Relaxed surfaces of MnFeB (Ima2)

Miller indices refer to the conventional cell with roughly a = 4.2 Å, b = 5.2 Å, c = 5.2 Å. A slab's termination, or an adsorbate's site, needn't be the most stable one. Unless it was free, the lattice is the bulk crystal's, which may come from another functional.

A (110) slab (8 B, 8 Fe and 8 Mn atoms, net moment 41.1 μB), relaxed in r2SCAN with the first 10 atoms held:
24
Lattice="4.2222 0 0 -1.0845 4.0805 0 0 0 26.3392" pbc="T T F"
B -0.979 4.004 10.701
Mn 2.218 0.46 10.972
Fe 2.21 2.623 12.071
B 0.103 3.172 12.345
Fe 0.117 0.986 12.62
Mn 2.246 0.439 13.719
B 1.185 2.34 13.99
Mn 3.297 2.877 14.261
Fe 0.151 0.959 15.361
B 2.268 1.508 15.635
Mn 2.155 3.743 7.058
B 2.222 1.541 7.601
Mn 0.084 2.079 7.603
Fe 1.111 0.168 8.788
B 3.207 0.791 9.023
Fe 2.17 2.689 9.347
Mn 0.08 2.095 10.432
Fe 1.199 3.408 15.904
Mn 3.337 2.826 16.984
B 3.37 0.646 17.276
Mn 1.241 1.239 17.577
Fe 1.251 3.427 18.68
B -0.949 3.982 18.758
Fe 3.346 1.793 19.138

A (101) slab (8 B, 8 Fe and 8 Mn atoms, net moment 41.1 μB), relaxed in r2SCAN with the first 10 atoms held:
24
Lattice="4.2222 0 0 1.0796 4.0818 0 0 0 26.3423" pbc="T T F"
B 4.331 3.334 10.701
Fe 2.214 2.788 10.981
Mn 2.223 0.622 12.073
B 0.111 0.085 12.345
Fe 4.344 2.261 12.625
Mn 2.251 2.823 13.717
B 1.193 0.918 13.989
Fe 3.299 0.372 14.269
Mn 4.387 2.288 15.362
B 2.275 1.751 15.634
Mn 3.213 3.612 7.056
B 2.191 1.68 7.59
Fe 4.261 1.183 7.681
Mn 1.109 3.079 8.77
B 3.191 2.471 9.006
Fe 2.168 0.562 9.374
Mn 4.3 1.17 10.433
Fe 2.279 3.927 15.917
Mn 3.329 0.424 17.007
B 3.366 2.608 17.268
Fe 1.245 1.978 17.561
B 4.357 3.328 18.755
Mn 2.28 3.872 18.768
Fe 3.391 1.457 19.137

A (121) slab (12 B, 12 Fe and 12 Mn atoms, net moment 62.7 μB), relaxed in r2SCAN with the first 12 atoms held:
36
Lattice="4.2222 0 0 -0.9736 6.6198 0 0 0 25.4329" pbc="T T F"
B 3.145 0.459 11.196
Mn 1.066 3.514 11.362
Fe 1.029 0.799 11.706
Mn 3.201 5.209 11.708
Fe 3.158 2.493 12.044
B 1.089 5.54 12.209
B 0.007 4 13.223
Mn 3.124 0.436 13.39
Mn 1.037 2.13 13.735
Fe 2.113 4.34 13.734
Fe 0.02 6.034 14.072
B 3.148 2.461 14.237
Mn 2.152 3.102 7.226
B 0.007 0.029 7.354
Fe 2.105 0.405 7.577
Mn 0.096 4.744 7.582
Fe 0.018 1.965 8.011
B 2.258 5.291 8.016
B 0.989 3.432 9.218
Mn -0.955 6.614 9.422
Fe 3.14 3.92 9.624
Mn 2.134 1.661 9.655
Fe 1.127 5.537 9.968
B 0.019 2.051 10.176
B 2.048 0.88 15.278
Mn -0.026 3.996 15.462
Fe -0.055 1.309 15.815
Mn 2.166 5.663 15.786
Fe 2.059 2.925 16.034
B 0.094 6.117 16.181
B 3.028 4.293 17.389
Mn 2.056 0.941 17.499
Fe 0.987 4.849 17.742
Mn -0.069 2.575 18.049
B 2.018 3.026 18.103
Fe 3.197 6.287 18.097

A (211) slab (12 B, 12 Fe and 12 Mn atoms, net moment 62.1 μB), relaxed in r2SCAN with the first 14 atoms held:
36
Lattice="4.2222 0 0 -0.0049 7.2824 0 0 0 24.7248" pbc="T T F"
Mn 1.167 1.828 10.212
Fe 0.117 5.462 10.827
B 1.19 0.006 11.438
Mn 3.302 0.608 11.437
Fe 3.294 3.034 11.441
B 1.188 3.648 11.438
Mn 2.246 5.47 12.055
Fe 1.201 1.821 12.67
B 2.272 0.007 13.281
B 2.27 3.648 13.281
Mn 0.16 4.25 13.28
Fe 0.151 6.676 13.284
Mn 3.331 1.83 13.898
Fe 2.281 5.463 14.513
Fe 2.301 5.444 7.225
Mn 1.169 0.565 7.657
Fe 1.195 3.141 7.787
B 3.338 3.701 7.932
B 3.288 7.195 7.949
Mn 0.168 5.454 8.384
Fe 3.275 1.825 8.776
B 0.053 7.282 9.539
B 0.07 3.653 9.594
Mn 2.204 4.254 9.65
Fe 2.18 6.662 9.653
B 3.38 0.013 15.117
Mn 1.256 0.605 15.08
Fe 1.277 3.037 15.096
B 3.396 3.652 15.16
Mn 0.17 5.485 15.912
Fe 3.237 1.826 16.303
B 0.089 0.075 16.79
B 0.12 3.573 16.763
Fe 2.268 6.797 16.946
Mn 2.29 4.22 17.071
Mn 1.109 1.809 17.616

A (112) slab (12 B, 12 Fe and 12 Mn atoms, net moment 62.3 μB), relaxed in r2SCAN with the first 12 atoms held:
36
Lattice="4.2222 0 0 0.9786 6.6222 0 0 0 25.4288" pbc="T T F"
B 3.148 5.546 11.194
Fe 4.24 1.979 11.37
Mn 2.119 3.676 11.705
Fe 1.031 5.881 11.708
Mn 2.148 0.949 12.039
B 4.23 4.006 12.208
B 1.089 2.467 13.221
Fe 3.161 5.522 13.397
Mn 4.283 0.597 13.732
Fe 3.196 2.802 13.735
Mn 1.068 4.492 14.066
B 2.171 0.927 14.235
B 2.025 5.099 7.35
Fe 3.157 1.671 7.407
Mn 0.969 3.202 7.532
Fe 4.15 5.482 7.561
Mn 1.061 0.464 7.956
B 3.028 3.77 8.004
B 4.327 1.904 9.251
Fe 2.043 5.095 9.421
Fe 2.159 2.376 9.614
Mn 3.18 0.105 9.659
Mn 4.186 4.003 9.955
B 1.057 0.528 10.154
B 4.244 5.967 15.253
Fe 1.117 2.475 15.481
Mn 3.148 4.117 15.791
Fe 2.14 6.364 15.822
Mn 3.247 1.395 16.026
B 0.998 4.591 16.198
B 2.279 2.747 17.41
Fe 4.227 6.045 17.422
Fe 4.318 3.27 17.736
Mn 1.147 1.007 18.01
B 3.282 1.411 18.09
Mn 2.125 4.856 18.235

A (011) slab (6 B, 6 Fe and 6 Mn atoms, net moment 31.2 μB), relaxed in r2SCAN with the first 6 atoms held:
18
Lattice="4.2222 0 0 -2.0581 3.6866 0 0 0 23.9981" pbc="T T F"
Fe 0.02 1.227 10.789
Mn 2.15 2.455 10.781
Mn 0.064 3.68 12.002
B 1.092 1.838 12.603
B -2.048 3.681 12.603
Fe -1.024 1.84 13.217
Mn 1.053 0.621 7.049
Fe 1.085 3.081 7.344
Mn 3.17 1.857 8.25
B 0.09 0.1 8.997
B 1.039 1.716 8.997
Fe 0.102 3.658 9.568
Mn 1.067 0.613 14.444
Fe 1.095 3.075 14.37
Mn -0.964 1.805 15.716
B 1.173 1.976 16.163
B 2.092 3.542 16.163
Fe 2.078 0.02 16.786

A (100) slab (10 B, 10 Fe and 10 Mn atoms, net moment 50.4 μB), relaxed in r2SCAN with the first 12 atoms held:
30
Lattice="5.1515 0 0 0 5.1474 0 0 0 23.8984" pbc="T T F"
B 2.576 2.57 10.346
B 0 5.143 10.346
Mn 3.439 0.857 11.415
Fe 0.858 1.721 11.415
Mn 4.288 3.43 11.415
Fe 1.717 4.295 11.415
B 2.576 2.57 12.484
B 0 5.143 12.484
Mn 1.712 0.857 13.552
Fe 4.293 1.721 13.552
Mn 0.864 3.43 13.552
Fe 3.434 4.295 13.552
Mn 3.457 0.893 7.042
Mn 4.27 3.467 7.042
Fe 0.888 1.679 7.213
Fe 1.688 4.253 7.213
B 0.003 0.002 8.284
B 2.572 2.575 8.284
Mn 1.728 0.847 9.3
Fe 4.295 1.718 9.276
Mn 0.847 3.42 9.3
Fe 3.433 4.292 9.276
B 2.593 2.568 14.542
B 5.134 5.142 14.542
Fe 0.893 1.693 15.67
Fe 1.683 4.267 15.67
Mn 3.436 0.876 15.767
Mn 4.292 3.45 15.767
B 0.061 0.045 16.367
B 2.514 2.618 16.367

A (233) slab (20 B, 20 Fe and 20 Mn atoms, net moment 104.8 μB), relaxed in r2SCAN with the first 24 atoms held:
60
Lattice="7.2824 0 0 0.0028 7.374 0 0 0 23.7861" pbc="T T F"
Mn 5.471 0.51 10.312
B 0.009 1.736 10.308
B 3.65 1.736 10.308
Fe 5.465 2.968 10.313
Mn 4.252 5.422 10.306
Fe 6.679 5.426 10.313
Fe 1.823 1.11 11.369
Mn 0.611 3.564 11.362
Fe 3.038 3.567 11.368
Mn 1.833 6.025 11.368
B 0.011 7.251 11.363
B 3.653 7.251 11.363
Mn 4.252 1.705 12.417
Fe 6.679 1.709 12.424
Mn 5.474 4.166 12.423
B 0.011 5.393 12.419
B 3.653 5.393 12.419
Fe 5.467 6.625 12.424
Mn 1.833 2.308 13.479
B 0.011 3.534 13.474
B 3.653 3.534 13.474
Fe 1.826 4.766 13.48
Mn 0.614 7.22 13.473
Fe 3.04 7.224 13.479
Mn 1.827 6.076 6.987
Mn 0.585 3.659 7.104
Fe 1.803 1.154 7.229
Fe 3.077 3.758 7.254
B 0.089 7.333 7.341
B 3.544 7.32 7.341
B 7.254 5.648 8.081
B 3.678 5.677 8.074
Fe 5.47 6.837 8.056
Fe 6.708 1.745 8.228
Mn 4.236 1.765 8.155
Mn 5.455 4.26 8.169
Fe 1.82 4.85 9.199
Mn 1.823 2.367 9.252
B 7.277 3.51 9.309
Mn 0.639 7.283 9.327
Fe 3.011 7.303 9.325
B 3.659 3.486 9.355
Mn 5.451 0.454 14.539
B 0.02 1.763 14.453
B 3.633 1.777 14.476
Fe 6.658 5.344 14.458
Mn 4.27 5.362 14.457
Fe 5.467 2.937 14.589
Fe 1.805 1.034 15.547
Mn 0.582 3.524 15.645
Fe 3.079 3.568 15.561
B 0.026 7.024 15.647
B 3.617 7.034 15.677
Mn 1.821 5.879 15.76
B 3.767 5.395 16.453
B 7.135 5.433 16.454
Fe 6.754 1.482 16.563
Fe 5.468 6.602 16.603
Mn 4.169 1.582 16.685
Mn 5.432 4.109 16.847
